Relaxed crystal structures

PrZn2 (Imma), relaxed in r2SCAN:
{"group": "Imma", "cell": {"a": 4.598, "b": 7.525, "c": 7.46}, "sites": [["Pr", "4e", 0, 0.25, 0.0401], ["Zn", "8h", 0, 0.0579, 0.6645]]}

AcZn2 (Imma), relaxed in r2SCAN:
{"group": "Imma", "cell": {"a": 4.762, "b": 7.815, "c": 7.838}, "sites": [["Ac", "4e", 0, 0.25, 0.037], ["Zn", "8h", 0, 0.0581, 0.6658]]}

AcCd2 (Imma), relaxed in r2SCAN:
{"group": "Imma", "cell": {"a": 5.119, "b": 8.07, "c": 8.59}, "sites": [["Ac", "4e", 0, 0.25, 0.0328], ["Cd", "8h", 0, 0.0504, 0.6656]]}

AcCd2 (P6/mmm), relaxed in r2SCAN:
{"group": "P6/mmm", "cell": {"a": 5.103, "c": 3.98}, "sites": [["Ac", "1a", 0, 0, 0], ["Cd", "2d", "1/3", "2/3", 0.5]]}

LaZn2 (P63/mmc), relaxed in r2SCAN:
{"group": "P6_3/mmc", "cell": {"a": 5.774, "c": 8.652}, "sites": [["La", "4f", "1/3", "2/3", 0.0524], ["Zn", "2a", 0, 0, 0], ["Zn", "6h", 0.842, 0.684, 0.25]]}

AcHg2 (Imma), relaxed in PBEsol:
{"group": "Imma", "cell": {"a": 5.019, "b": 7.724, "c": 8.573}, "sites": [["Ac", "4e", 0, 0.25, 0.0232], ["Hg", "8h", 0, 0.0392, 0.6661]]}

YbHg2 (P6/mmm), relaxed in PBEsol:
{"group": "P6/mmm", "cell": {"a": 4.872, "c": 3.417}, "sites": [["Yb", "1a", 0, 0, 0], ["Hg", "2d", "1/3", "2/3", 0.5]]}

YHg2 (P-62m), relaxed in PBEsol:
{"group": "P-62m", "cell": {"a": 8.006, "c": 3.737}, "sites": [["Y", "3g", 0.6107, 0, 0.5], ["Hg", "3f", 0.282, 0, 0], ["Hg", "2c", "1/3", "2/3", 0], ["Hg", "1b", 0, 0, 0.5]]}

AcZn2 (P63/mmc), relaxed in r2SCAN:
{"group": "P6_3/mmc", "cell": {"a": 4.601, "c": 8.325}, "sites": [["Ac", "2b", 0, 0, 0.25], ["Zn", "4f", "1/3", "2/3", 0.4904]]}

ScZn2 (P63/mmc), relaxed in PBEsol:
{"group": "P6_3/mmc", "cell": {"a": 5.188, "c": 8.322}, "sites": [["Sc", "4f", "1/3", "2/3", 0.0609], ["Zn", "2a", 0, 0, 0], ["Zn", "6h", 0.8293, 0.6586, 0.25]]}
